Relaxed crystal structures

Gd2MgAu2 (P4/mbm), relaxed in r2SCAN:
{"group": "P4/mbm", "cell": {"a": 7.905, "c": 3.882}, "sites": [["Gd", "4h", 0.1669, 0.6669, 0.5], ["Au", "4g", 0.3667, 0.8667, 0], ["Mg", "2a", 0, 0, 0]]}

LaGd2Au2 (Pbam), relaxed in r2SCAN:
{"group": "Pbam", "cell": {"a": 7.863, "b": 8.763, "c": 3.926}, "sites": [["La", "2a", 0, 0, 0], ["Gd", "4h", 0.1508, 0.3287, 0.5], ["Au", "4g", 0.1354, 0.6209, 0]]}

Gd2AgAu2 (Immm), relaxed in r2SCAN:
{"group": "Immm", "cell": {"a": 4.261, "b": 6.584, "c": 8.286}, "sites": [["Gd", "4i", 0, 0, 0.2871], ["Au", "4g", 0, 0.2871, 0], ["Ag", "2b", 0, 0.5, 0.5]]}

CeGd2Au2 (Pbam), relaxed in r2SCAN:
{"group": "Pbam", "cell": {"a": 7.831, "b": 8.693, "c": 3.902}, "sites": [["Ce", "2a", 0, 0, 0], ["Gd", "4h", 0.1534, 0.3276, 0.5], ["Au", "4g", 0.1363, 0.6208, 0]]}
